Relaxed point defects in SrCN2 (R-3m)

Each is one defect in a periodic cell, named by the atoms that it adds and removes. Nearby atoms may have rearranged, and its site needn't be the most stable one. Unless it was free, the lattice is the bulk crystal's, which may come from another functional.

One interstitial C atom (C13N24Sr12, charge +3, atomic moments summing to 0.5 μB), loosely relaxed in r2SCAN:
49
Lattice="7.9448 -2.2935 5.032 7.9448 2.2935 -5.032 1.9862 10.3206 0" pbc="T T T"
N 10.686 7.571 -3.906
N 7.87 4.63 -3.777
N 7.908 11.363 -3.766
N 11.919 11.68 -3.667
C 11.954 5.135 -2.658
C 10.416 7.724 -2.651
C 8.044 4.66 -2.556
C 6.016 8.094 -2.525
C 7.94 11.368 -2.536
C 9.951 1.264 -2.436
C 13.234 7.626 -2.415
C 3.847 4.532 -1.864
N 11.921 4.567 -1.594
N 9.933 7.968 -1.576
N 13.879 8.019 -1.433
N 5.994 1.068 -1.301
N 8.198 4.68 -1.333
N 6.099 8.179 -1.295
N 9.964 1.173 -1.206
N 13.789 1.201 -1.222
N 4.248 4.773 -0.686
Sr 1.676 3.246 -0.301
Sr 6.367 3.328 -0.276
Sr 15.798 6.904 -0.122
Sr 4.027 7.353 -0.102
Sr 13.844 3.447 0.021
Sr 7.985 6.927 -0.001
Sr 11.922 6.853 -0.022
Sr 9.963 10.247 -0.013
Sr 13.866 10.221 0.018
Sr 17.771 10.308 0.007
Sr 4.036 0.094 0.083
Sr 10.005 3.427 0.061
C 4.042 4.62 0.761
N 3.998 3.149 1.114
N 9.946 5.731 1.25
N 8.014 2.25 1.262
N 5.224 5.309 1.294
N 13.877 5.706 1.28
N 11.884 9.056 1.256
N 7.963 9.168 1.343
N 11.597 2.117 1.987
C 7.875 2.276 2.483
C 9.907 5.735 2.483
C 11.902 9.018 2.486
C 5.909 -1.123 2.576
N 9.931 -1.325 3.721
N 7.755 2.293 3.711
N 9.862 5.73 3.716

N in place of one Sr atom (C12N25Sr11, charge +1), loosely relaxed in r2SCAN:
48
Lattice="7.9448 -2.2935 5.032 7.9448 2.2935 -5.032 1.9862 10.3206 0" pbc="T T T"
N 8.679 11.195 -4.157
N 9.872 7.986 -3.783
N 11.896 11.205 -3.563
N 7.914 4.991 -3.517
C 6.769 1.448 -2.979
C 9.858 8.032 -2.551
C 11.904 4.539 -2.471
C 5.702 7.985 -2.482
C 7.964 4.806 -2.311
C 11.898 11.322 -2.347
N 6.617 1.678 -1.836
N 2.561 1.339 -1.487
N 13.536 1.176 -1.442
N 5.749 8.047 -1.251
N 9.845 8.078 -1.319
N 11.852 4.526 -1.238
N 3.957 4.623 -1.205
N 14.001 7.944 -1.207
N 9.911 1.111 -1.114
N 8.004 4.635 -1.078
Sr 11.88 6.872 -0.161
N 17.318 9.328 -0.155
Sr 7.809 7 -0.099
Sr 13.853 3.246 0.035
Sr 1.95 3.313 0.011
Sr 9.917 3.352 0.033
Sr 13.862 10.291 0.002
Sr 7.973 -0.04 0.121
Sr 5.958 3.494 0.055
Sr 15.653 6.465 0.13
Sr 3.673 -0.089 0.226
Sr 3.968 6.785 0.153
N 7.862 9.245 1.142
N 11.897 9.042 1.179
N 4.01 2.265 1.328
N 7.894 2.286 1.299
N 13.608 5.629 1.321
N 11.866 2.169 1.367
N 5.997 5.758 1.362
N 9.94 6.114 1.596
C 7.727 9.224 2.378
C 12.182 9.194 2.377
C 7.881 2.208 2.528
C 11.886 2.248 2.598
C 6.033 5.708 2.592
C 9.698 6.249 2.742
N 7.875 2.129 3.757
N 9.298 6.074 3.969

N in place of one Sr atom (C12N25Sr11, charge -3), loosely relaxed in r2SCAN:
48
Lattice="7.9448 -2.2935 5.032 7.9448 2.2935 -5.032 1.9862 10.3206 0" pbc="T T T"
N 10.042 7.999 -3.718
N 8.002 5.104 -3.603
N 7.547 11.203 -3.53
C 11.96 4.742 -2.469
C 6.01 7.977 -2.497
C 10.024 7.992 -2.487
C 8 4.802 -2.423
C 11.943 11.267 -2.414
C 7.775 11.284 -2.333
N 12.76 1.852 -1.779
N 2.545 1.276 -1.326
N 4.081 4.552 -1.278
N 13.955 7.949 -1.289
N 6.037 7.987 -1.264
N 10.001 7.986 -1.256
N 9.767 1.033 -1.196
N 8.001 4.513 -1.215
N 11.936 4.811 -1.245
N 6.013 1.041 -1.114
Sr 10.04 3.368 -0.123
Sr 13.951 3.361 -0.118
Sr 14.036 10.338 -0.126
Sr 2.043 3.38 -0.027
Sr 6.029 3.363 -0.045
Sr 4.023 6.849 -0.02
Sr 8.029 6.844 0.065
Sr 11.972 6.934 0.146
Sr 15.962 6.89 0.089
Sr 9.938 10.218 0.174
Sr 4.049 -0.076 0.277
N 10.005 5.629 1.206
N 8.041 2.332 1.291
N 11.967 2.288 1.293
N 4.032 2.368 1.332
N 6.01 5.631 1.279
N 13.923 5.671 1.304
N 8.098 8.972 1.33
N 12.024 9.212 1.287
N 4.208 8.888 1.417
C 9.977 5.428 2.428
C 10.262 -1.069 2.507
C 8.023 2.324 2.522
C 11.995 2.273 2.523
C 6.008 5.642 2.511
C 5.805 -1.088 2.555
N 9.954 5.213 3.63
N 6.212 -1.253 3.838
N 8.001 2.303 3.752

N in place of one Sr atom (C12N25Sr11, charge -5), loosely relaxed in r2SCAN:
48
Lattice="7.9448 -2.2935 5.032 7.9448 2.2935 -5.032 1.9862 10.3206 0" pbc="T T T"
N 10.031 8.005 -3.74
N 8.004 5.264 -3.581
N 8.081 11.155 -3.4
C 11.892 4.679 -2.491
C 5.911 8.001 -2.542
C 9.967 7.973 -2.516
C 8.021 4.929 -2.409
C 5.927 1.599 -2.309
C 12.184 11.306 -2.344
N 13.2 1.655 -1.525
N 11.929 4.705 -1.259
N 5.923 7.938 -1.311
N 9.914 7.929 -1.288
N 13.771 7.972 -1.331
N 3.993 4.64 -1.221
N 8.047 4.625 -1.212
N 5.84 1.022 -1.071
N 9.935 1.143 -1.147
Sr 5.976 3.322 -0.288
Sr 9.851 10.334 -0.165
Sr 9.963 3.405 -0.06
Sr 1.982 3.479 -0.066
Sr 3.957 0.023 -0.01
Sr 13.926 3.45 0.033
Sr 7.912 6.884 0.044
Sr 11.896 6.954 0.037
Sr 15.964 7.041 0.012
Sr 3.984 6.915 0.062
Sr 12.212 0 0.306
N 16.329 9.348 0.334
N 9.917 5.768 1.149
N 7.99 2.329 1.233
N 5.992 5.64 1.244
N 11.843 9.164 1.245
N 3.906 2.358 1.314
N 13.831 5.764 1.264
N 8.04 9.097 1.259
N 11.896 2.508 1.36
N 4.515 8.852 1.51
C 9.986 5.332 2.311
C 5.667 -0.941 2.403
C 10.011 -1.053 2.466
C 7.93 2.27 2.46
C 5.906 5.659 2.476
C 11.926 2.422 2.587
N 10.055 4.864 3.428
N 10.179 -0.937 3.673
N 7.876 2.207 3.688

N in place of one Sr atom (C12N25Sr11, charge -2, atomic moments summing to 0.7 μB), loosely relaxed in r2SCAN:
48
Lattice="7.9448 -2.2935 5.032 7.9448 2.2935 -5.032 1.9862 10.3206 0" pbc="T T T"
N 10.019 8.025 -3.746
N 7.995 5.07 -3.567
N 7.562 11.182 -3.547
C 11.964 4.649 -2.454
C 5.997 8.002 -2.519
C 10.003 8.001 -2.517
C 7.995 4.766 -2.386
C 7.792 11.309 -2.356
C 12.075 11.29 -2.386
N 12.931 1.775 -1.69
N 2.425 1.327 -1.359
N 6.028 7.994 -1.289
N 9.984 7.98 -1.286
N 13.951 8.025 -1.283
N 9.88 1.07 -1.17
N 4.084 4.548 -1.232
N 7.996 4.483 -1.179
N 11.961 4.701 -1.226
N 6.023 1.106 -1.142
Sr 2.015 3.4 0.016
Sr 6.042 3.371 0.031
Sr 10.005 3.374 -0.031
Sr 8.022 6.826 -0.008
Sr 4.022 6.879 -0.004
Sr 15.958 6.87 0.021
Sr 9.96 10.254 0.043
Sr 4.004 -0.039 0.093
Sr 13.958 3.432 0.072
Sr 11.947 6.911 0.075
Sr 13.958 10.291 0.06
N 9.994 5.692 1.203
N 8.084 9.034 1.22
N 4.022 2.297 1.346
N 8.028 2.265 1.317
N 11.981 2.267 1.338
N 6.027 5.664 1.286
N 13.908 5.715 1.282
N 11.936 9.175 1.257
N 4.362 8.892 1.452
C 5.854 -1.101 2.433
C 9.983 5.474 2.422
C 10.154 -1.062 2.477
C 7.987 2.257 2.548
C 6.015 5.699 2.517
C 12.004 2.26 2.572
N 9.976 5.237 3.62
N 6.2 -1.279 3.758
N 7.944 2.243 3.778

N in place of one Sr atom (C12N25Sr11, charge -4, atomic moments summing to 0.7 μB), relaxed in r2SCAN:
48
Lattice="7.9448 -2.2935 5.032 7.9448 2.2935 -5.032 1.9862 10.3206 0" pbc="T T T"
N 10.017 7.995 -3.74
N 7.979 5.209 -3.614
N 8.043 11.109 -3.413
C 11.91 4.676 -2.522
C 5.924 8.007 -2.54
C 9.968 7.979 -2.513
C 7.987 4.895 -2.437
C 12.162 11.32 -2.359
C 5.856 1.578 -2.281
N 13.215 1.629 -1.514
N 2.244 1.299 -1.335
N 11.925 4.717 -1.29
N 5.938 7.944 -1.309
N 9.93 7.955 -1.282
N 13.821 8.033 -1.309
N 9.935 1.113 -1.151
N 3.971 4.649 -1.242
N 8.002 4.607 -1.234
N 5.941 0.987 -1.104
Sr 5.952 3.323 -0.262
Sr 9.959 3.43 -0.092
Sr 1.979 3.459 -0.065
Sr 9.895 10.306 -0.053
Sr 13.902 3.459 0.017
Sr 7.937 6.883 0.041
Sr 11.91 6.949 0.024
Sr 15.956 6.978 0.005
Sr 5.995 10.317 -0.018
Sr 3.994 6.898 0.068
Sr 12.105 0.054 0.229
N 16.25 9.381 0.423
N 7.984 2.341 1.232
N 9.941 5.755 1.153
N 3.941 2.34 1.281
N 11.865 2.49 1.336
N 5.998 5.63 1.262
N 13.845 5.773 1.264
N 8.036 9.083 1.259
N 11.907 9.176 1.255
N 4.467 8.907 1.483
C 10.004 5.384 2.338
C 5.672 -0.961 2.407
C 10.049 -1.075 2.485
C 7.935 2.295 2.46
C 5.936 5.685 2.495
C 11.895 2.42 2.565
N 10.065 4.989 3.485
N 7.888 2.241 3.69

N in place of one Sr atom (C12N25Sr11, charge +2, atomic moments summing to 0.7 μB), loosely relaxed in r2SCAN:
48
Lattice="7.9448 -2.2935 5.032 7.9448 2.2935 -5.032 1.9862 10.3206 0" pbc="T T T"
N 7.351 4.197 -3.93
N 9.931 8.053 -3.789
N 7.67 11.424 -3.541
C 7.742 4.059 -2.698
C 11.667 4.585 -2.592
C 9.863 8.051 -2.56
C 5.937 8.123 -2.548
C 12.234 11.365 -2.385
C 5.76 1.088 -2.323
N 7.953 4.227 -1.549
N 11.721 4.601 -1.36
N 13.952 8.131 -1.354
N 4.099 4.604 -1.329
N 5.981 8.058 -1.317
N 9.798 8.051 -1.328
N 9.938 1.186 -1.195
N 5.825 1.072 -1.082
N 14.687 1.349 -0.827
Sr 5.556 10.432 -0.264
Sr 1.997 3.634 -0.222
Sr 11.889 6.958 -0.153
Sr 13.711 3.775 -0.054
Sr 7.895 6.877 -0.05
Sr 9.916 10.339 -0.082
Sr 4.02 6.907 -0.001
Sr 15.908 7.043 0.027
Sr 11.938 -0.013 0.064
Sr 9.936 3.375 0.111
N 15.41 0.952 0.192
Sr 5.819 3.333 0.159
N 9.914 5.739 1.143
N 11.891 9.191 1.077
N 3.678 2.28 1.21
N 12.004 2.325 1.237
N 6.037 5.665 1.218
N 7.904 2.245 1.311
N 13.836 5.895 1.254
N 4.626 8.909 1.486
N 8.662 8.588 1.878
C 9.886 -0.962 2.301
C 9.953 5.603 2.374
C 7.862 2.328 2.541
C 12.03 2.317 2.472
C 6.028 5.752 2.45
C 8.819 8.815 3.021
N 9.861 -0.792 3.511
N 9.991 5.451 3.585
N 7.821 2.413 3.771

N in place of one C atom (C11N25Sr12, charge +1), loosely relaxed in r2SCAN:
48
Lattice="7.9448 -2.2935 5.032 7.9448 2.2935 -5.032 1.9862 10.3206 0" pbc="T T T"
N 9.905 8.011 -3.752
N 7.954 4.59 -3.749
N 7.943 11.549 -3.743
C 5.973 1.196 -2.511
C 9.905 1.167 -2.536
C 7.943 4.587 -2.516
C 12.009 4.586 -2.513
C 5.984 8.005 -2.496
C 9.919 7.977 -2.519
N 5.987 1.161 -1.278
N 9.892 1.158 -1.301
N 13.898 1.215 -1.285
N 3.889 4.593 -1.288
N 7.933 4.583 -1.283
N 12.01 4.591 -1.28
N 9.934 7.945 -1.287
N 5.969 7.997 -1.264
N 13.922 7.996 -1.275
Sr 5.884 3.481 -0.118
Sr 9.993 3.471 -0.128
Sr 9.932 10.221 -0.096
Sr 3.963 6.889 0.012
Sr 11.932 6.87 0.041
Sr 5.967 10.31 -0.015
Sr 13.887 10.335 -0.04
Sr 2.062 3.399 0.112
Sr 13.848 3.402 0.131
Sr 7.937 6.866 0.058
Sr 15.891 6.977 0.092
N 4.057 2.287 1.287
N 7.945 2.298 1.336
N 11.825 2.289 1.279
N 5.941 5.676 1.29
N 9.938 5.663 1.285
N 13.941 5.721 1.301
N 3.962 9.202 1.265
N 7.978 9.196 1.28
N 11.9 9.203 1.274
C 5.972 -1.1 2.513
C 9.933 -1.103 2.508
N 7.945 2.292 2.516
C 11.826 2.294 2.511
C 5.958 5.688 2.523
C 9.919 5.685 2.519
N 9.95 -1.091 3.741
N 7.944 2.287 3.696
N 9.899 5.71 3.752
Sr 9.936 8.047 4.977

Sr in place of one N atom (C12N23Sr13, charge -1, atomic moments summing to 0.7 μB), loosely relaxed in r2SCAN:
48
Lattice="7.9448 -2.2935 5.032 7.9448 2.2935 -5.032 1.9862 10.3206 0" pbc="T T T"
N 7.949 4.602 -3.906
N 9.901 7.891 -3.679
N 7.962 11.497 -3.647
N 11.892 11.559 -3.642
C 11.929 4.667 -2.761
C 7.993 4.621 -2.678
C 5.727 7.925 -2.47
C 9.883 8.064 -2.452
C 6.015 1.15 -2.412
C 9.841 1.174 -2.411
N 11.946 4.605 -1.527
N 8.029 4.636 -1.44
N 3.918 4.781 -1.439
N 13.885 0.994 -1.285
N 14.266 7.823 -1.289
N 6.039 1.125 -1.18
N 9.79 1.132 -1.18
N 5.881 8.027 -1.25
N 9.844 8.232 -1.233
Sr 1.947 3.471 -0.28
Sr 10.09 3.489 -0.268
Sr 5.853 3.593 -0.313
Sr 11.981 6.965 -0.334
Sr 13.873 3.383 -0.198
Sr 13.865 10.158 -0.176
Sr 7.905 6.914 -0.115
Sr 3.956 0.009 0.014
Sr 4.072 6.811 0.377
Sr 7.939 0.177 0.475
Sr 15.662 6.743 0.581
N 3.953 2.419 1.044
N 11.906 2.264 1.135
N 10.05 5.757 1.185
N 13.563 5.545 1.336
N 6.151 5.574 1.299
N 12.003 9.024 1.254
N 7.85 9.081 1.287
C 11.879 2.386 2.361
Sr 8.026 4.446 2.412
C 10.236 5.816 2.415
C 11.984 9.036 2.485
C 7.886 9.051 2.517
C 5.721 5.835 2.568
C 7.905 1.693 2.772
N 10.22 5.762 3.644
N 9.97 -1.264 3.717
N 7.856 2.419 3.823
Sr 9.945 7.964 5.002

Sr in place of one N atom (C12N23Sr13, charge +2, atomic moments summing to 0.4 μB), loosely relaxed in r2SCAN:
48
Lattice="7.9448 -2.2935 5.032 7.9448 2.2935 -5.032 1.9862 10.3206 0" pbc="T T T"
N 9.954 7.996 -3.682
N 11.837 11.447 -3.744
N 7.962 11.563 -3.677
N 7.943 4.583 -3.537
C 12.154 4.729 -2.684
C 5.905 8.01 -2.503
C 11.844 11.375 -2.513
C 9.987 8.064 -2.447
C 7.987 11.428 -2.449
C 7.942 4.566 -2.307
N 3.63 4.728 -1.466
N 12.239 4.733 -1.453
N 14.041 7.961 -1.374
N 9.883 1.016 -1.279
N 5.881 8.032 -1.272
N 6.011 0.999 -1.222
N 2.025 1.147 -1.202
N 13.862 1.155 -1.22
N 10.008 8.122 -1.218
N 7.943 4.536 -1.061
Sr 5.627 3.448 -0.607
Sr 10.247 3.445 -0.61
Sr 7.95 7.033 -0.153
Sr 3.912 6.893 -0.007
Sr 11.99 6.91 -0.009
Sr 13.896 10.295 -0.002
Sr 3.963 -0.024 0.065
Sr 1.954 3.415 0.063
Sr 13.93 3.42 0.051
Sr 7.976 0.053 0.29
Sr 15.887 6.934 0.359
N 4.092 2.408 1.123
N 11.785 2.385 1.111
N 5.9 5.638 1.2
N 9.985 5.648 1.205
N 13.887 5.692 1.296
N 7.902 9.089 1.349
N 12.03 9.11 1.365
Sr 7.943 4.19 1.895
C 11.664 2.42 2.336
C 5.913 5.713 2.44
C 9.976 5.725 2.444
C 10.01 -1.179 2.597
C 7.903 9.134 2.581
C 7.952 1.559 2.724
N 7.948 2.357 3.642
N 9.801 5.684 3.664
Sr 7.933 -2.266 5.008

Sr in place of one N atom (C12N23Sr13, charge -2, atomic moments summing to 0.5 μB), loosely relaxed in r2SCAN:
48
Lattice="7.9448 -2.2935 5.032 7.9448 2.2935 -5.032 1.9862 10.3206 0" pbc="T T T"
N 7.95 4.594 -3.9
N 9.91 7.894 -3.703
N 7.97 11.477 -3.639
N 11.891 11.543 -3.636
C 11.9 4.668 -2.772
C 7.991 4.624 -2.672
C 5.712 7.925 -2.475
C 9.878 8.043 -2.474
C 6.008 1.136 -2.403
C 9.858 1.159 -2.404
N 11.935 4.613 -1.538
N 3.941 4.762 -1.453
N 8.025 4.642 -1.434
N 13.871 0.941 -1.281
N 14.242 7.847 -1.292
N 5.883 8.031 -1.255
N 9.822 8.188 -1.253
N 6.019 1.12 -1.171
N 9.825 1.12 -1.174
Sr 11.962 6.978 -0.363
Sr 13.935 3.39 -0.299
Sr 1.882 3.484 -0.348
Sr 5.875 3.561 -0.253
Sr 10.089 3.475 -0.241
Sr 7.919 6.92 -0.115
Sr 13.88 10.145 -0.14
Sr 3.967 -0.002 0.029
Sr 4.064 6.795 0.365
Sr 15.663 6.703 0.537
Sr 7.936 0.277 0.59
N 3.905 2.408 1.034
N 11.958 2.26 1.119
N 10.059 5.773 1.176
N 13.527 5.539 1.337
N 6.146 5.614 1.291
N 11.99 9.031 1.259
N 7.859 9.091 1.295
C 11.915 2.376 2.346
Sr 8.034 4.452 2.407
C 10.256 5.832 2.404
C 7.886 9.031 2.524
C 11.985 9.013 2.49
C 5.683 5.829 2.563
C 7.879 1.751 2.818
N 10.268 5.786 3.632
N 9.99 -1.318 3.722
N 7.859 2.545 3.875
Sr 9.938 7.958 5.016

C in place of one N atom (C26N49Sr25, charge -1), loosely relaxed in r2SCAN:
100
Lattice="-9.931 -5.7337 5.032 0 11.4673 5.032 -9.931 5.7337 -5.032" pbc="T T T"
Sr -9.937 5.733 -5.017
N -11.917 4.583 -3.746
N -7.938 4.583 -3.746
N -9.927 8.027 -3.746
C -11.933 4.575 -2.511
C -7.925 4.575 -2.511
C -9.929 8.044 -2.51
N -11.949 4.569 -1.28
N -7.913 4.568 -1.28
N -9.931 8.06 -1.28
Sr -15.89 0 0.018
Sr -3.961 0.001 0.017
Sr -17.883 3.432 0.016
Sr -13.901 3.43 0.019
Sr -5.953 3.435 0.023
Sr -1.982 3.438 0.016
Sr -9.928 10.322 0.023
Sr -11.911 13.765 0.018
Sr -7.952 13.762 0.016
Sr -9.93 3.475 0.075
Sr -11.88 6.863 0.08
Sr -7.977 6.859 0.074
N -13.909 -1.15 1.289
N -9.929 -1.14 1.291
N -5.952 -1.148 1.289
N -11.946 2.245 1.294
N -7.909 2.248 1.293
N -15.898 2.284 1.295
N -3.962 2.287 1.293
N -17.876 5.731 1.288
N -13.958 5.729 1.294
N -5.901 5.725 1.294
N -1.981 5.727 1.288
N -15.879 9.168 1.291
N -11.941 9.221 1.293
N -7.917 9.222 1.294
N -3.978 9.168 1.29
N -13.902 12.615 1.289
N -9.926 12.622 1.294
N -5.958 12.62 1.289
C -9.929 5.731 1.374
C -13.904 -1.152 2.522
C -5.959 -1.15 2.522
C -9.931 -1.147 2.523
C -15.888 2.291 2.53
C -11.93 2.262 2.526
C -7.929 2.265 2.525
C -3.975 2.294 2.528
C -17.877 5.737 2.521
C -13.937 5.739 2.526
C -5.926 5.734 2.526
C -1.984 5.733 2.521
C -15.889 9.173 2.522
C -11.938 9.198 2.525
C -7.924 9.199 2.526
C -3.974 9.172 2.522
C -13.909 12.612 2.522
C -9.928 12.611 2.529
C -5.955 12.617 2.522
C -9.931 5.733 2.663
N -13.9 -1.153 3.755
N -9.932 -1.154 3.757
N -5.967 -1.151 3.755
N -15.879 2.297 3.762
N -11.916 2.275 3.759
N -7.948 2.277 3.758
N -3.987 2.301 3.759
N -17.877 5.743 3.755
N -13.92 5.747 3.758
N -5.946 5.743 3.759
N -1.987 5.739 3.754
N -15.899 9.178 3.756
N -11.937 9.178 3.758
N -7.928 9.181 3.759
N -3.969 9.177 3.757
N -13.916 12.608 3.755
N -9.93 12.6 3.761
N -5.952 12.613 3.755
N -9.932 5.735 3.937
Sr -9.93 1.149 5.034
Sr -13.898 1.151 5.031
Sr -5.967 1.151 5.035
Sr -15.884 4.585 5.032
Sr -11.884 4.605 4.999
Sr -7.972 4.603 4.999
Sr -3.98 4.592 5.034
Sr -13.896 8.028 5.035
Sr -9.932 7.99 5.001
Sr -5.961 8.019 5.033
Sr -11.912 11.459 5.033
Sr -7.958 11.462 5.031
N -9.926 3.399 6.342
N -11.951 6.899 6.343
N -7.907 6.897 6.343
C -9.928 3.42 7.572
C -11.934 6.89 7.573
C -7.926 6.888 7.573
N -9.929 3.442 8.807
N -11.916 6.88 8.808
N -7.948 6.877 8.808
